Relaxed crystal structures

HfTeO5 (C2/c), relaxed in r2SCAN:
{"group": "C2/c", "cell": {"a": 8.514, "b": 6.193, "c": 7.339, "beta": 115.41}, "sites": [["Hf", "4e", 0, 0.4636, 0.25], ["Te", "4a", 0, 0, 0], ["O", "4e", 0, 0.1047, 0.25], ["O", "8f", 0.0122, 0.3045, 0.966], ["O", "8f", 0.2409, 0.023, 0.6256]]}

HfTeO5 (P21/c), relaxed in r2SCAN:
{"group": "P2_1/n", "cell": {"a": 13.091, "b": 4.822, "c": 5.513, "beta": 104.08}, "sites": [["Hf", "4e", 0.1288, 0.2246, 0.2671], ["Te", "4e", 0.8532, 0.2773, 0.2133], ["O", "4e", 0.9818, 0.0964, 0.242], ["O", "4e", 0.1061, 0.4184, 0.9494], ["O", "4e", 0.1097, 0.5668, 0.4704], ["O", "4e", 0.2949, 0.3901, 0.3901], ["O", "4e", 0.206, 0.0461, 0.6332]]}

HfSe2S (P-1), relaxed in r2SCAN:
{"group": "P-1", "cell": {"a": 5.293, "b": 3.687, "c": 9.594, "alpha": 89.9, "beta": 97.65, "gamma": 90.25}, "sites": [["Hf", "2i", 0.2161, 0.2503, 0.3574], ["Se", "2i", 0.0489, 0.2613, 0.8161], ["Se", "2i", 0.6064, 0.2367, 0.8183], ["S", "2i", 0.7384, 0.2501, 0.4529]]}
